Relaxed crystal structures

Ag2HgSnTe4 (I-42m), relaxed in HSE06:
{"group": "I-42m", "cell": {"a": 6.455, "c": 13.076}, "sites": [["Ag", "4d", 0, 0.5, 0.25], ["Hg", "2a", 0, 0, 0], ["Sn", "2b", 0, 0, 0.5], ["Te", "8i", 0.2443, 0.2443, 0.3727]]}

AgCd2InS4 (I-42m), relaxed in HSE06:
{"group": "I-42m", "cell": {"a": 5.902, "c": 11.542}, "sites": [["Ag", "2a", 0, 0, 0], ["Cd", "4d", 0, 0.5, 0.25], ["In", "2b", 0, 0, 0.5], ["S", "8i", 0.242, 0.242, 0.3766]]}
